Relaxed point defects in Sc5AsSe4 (Immm)

Each is one defect in a periodic cell, named by the atoms that it adds and removes. Nearby atoms may have rearranged, and its site needn't be the most stable one. Unless it was free, the lattice is the bulk crystal's, which may come from another functional.

One Sc vacancy (As5Sc24Se20), relaxed in r2SCAN:
49
Lattice="7.7307 -5.4545 0 -1.9327 2.7272 -9.6746 5.798 8.1817 9.6746" pbc="T T T"
Sc 5.801 -2.726 -9.648
Sc 3.878 -0.027 -7.81
Se -0.003 2.729 -7.721
Se 1.933 0 -5.82
Se 5.796 0.008 -5.818
Sc 1.893 2.731 -5.779
Sc 3.875 -0.022 -3.891
Sc 7.712 -0.019 -3.906
Se -0.001 2.729 -3.856
Se 3.865 2.721 -3.86
Sc 3.873 5.457 -3.892
Se 7.732 2.727 -3.846
Se 1.928 -0.002 -1.96
Se 5.803 0.002 -1.954
Se 1.93 5.456 -1.961
Se 5.8 5.455 -1.96
Sc 5.796 -2.727 -1.88
Sc 1.923 2.724 -1.845
Sc 5.794 2.726 -1.85
Sc 9.666 2.74 -1.848
As 3.872 -2.724 0.006
As 7.725 -2.727 -0.004
Sc 3.859 0.005 -0.01
Sc 7.726 -0.009 0.002
As 3.862 2.73 0.005
As 7.735 2.727 0.005
Sc 3.872 5.457 -0.001
Sc 7.737 5.459 -0.006
As 3.867 8.181 0
Sc 5.797 2.729 1.85
Se 9.664 0.002 1.946
Sc 1.922 2.707 1.863
Sc 9.681 2.753 1.865
Sc 5.791 8.211 1.858
Se 5.792 -0.006 1.962
Se 5.804 5.465 1.963
Se 9.667 5.456 1.953
Sc 7.752 0.017 3.883
Se 3.868 2.719 3.853
Se 7.731 2.735 3.851
Se 11.596 2.719 3.859
Sc 3.844 5.435 3.887
Sc 7.772 5.449 3.892
Sc 9.677 2.746 5.779
Se 5.801 5.462 5.815
Se 9.667 5.456 5.818
Sc 5.787 8.207 5.776
Se 11.601 2.728 7.726
Sc 7.74 5.453 7.829

One Se vacancy (As5Sc25Se19), relaxed in r2SCAN:
49
Lattice="7.7307 -5.4545 0 -1.9327 2.7272 -9.6746 5.798 8.1817 9.6746" pbc="T T T"
As 1.919 0.007 -9.669
Sc 3.885 0.008 -7.831
Se 0.001 2.726 -7.757
Sc 5.796 -2.729 -5.776
Se 1.882 0.007 -5.776
Se 5.853 -0.007 -5.766
Sc 1.939 2.726 -5.772
Sc 3.865 0.004 -3.889
Se 3.912 2.707 -3.857
Se 7.745 2.733 -3.862
Sc 3.859 5.41 -3.875
Sc 7.734 -0.997 -3.847
Sc -0.007 0.999 -3.847
Se 1.889 0.009 -2.004
Se 5.844 -0.01 -1.991
Se 1.892 5.448 -1.996
Se 5.802 5.455 -1.958
Sc 5.742 -2.728 -1.87
Sc 1.981 2.729 -1.872
Sc 5.813 2.741 -1.867
Sc 9.657 2.727 -1.857
Sc 7.733 -5.432 -0.008
As 7.728 -2.722 -0.012
Sc 3.858 -0.004 -0.011
Sc 7.752 -0.013 0.003
As 3.88 2.719 -0.002
As 7.74 2.732 0.003
Sc 3.854 5.442 -0.004
Sc 7.724 5.469 -0.001
As 3.856 8.181 -0.009
Sc 1.922 2.713 1.828
Sc 5.775 8.19 1.843
Sc 5.801 2.716 1.855
Sc 9.68 2.743 1.87
Se 5.802 -0.005 1.956
Se 9.665 0.004 1.959
Se 5.797 5.45 1.956
Se 9.659 5.469 1.96
Sc 7.742 0.021 3.911
Se 3.812 2.715 3.903
Se 7.726 2.726 3.856
Se 11.652 2.737 3.905
Sc 7.721 5.426 3.914
Sc 3.867 5.457 3.881
Sc 9.676 2.778 5.774
Se 5.783 5.454 5.815
Se 9.621 5.479 5.815
Se 11.63 2.737 7.684
Sc 7.72 5.445 7.801
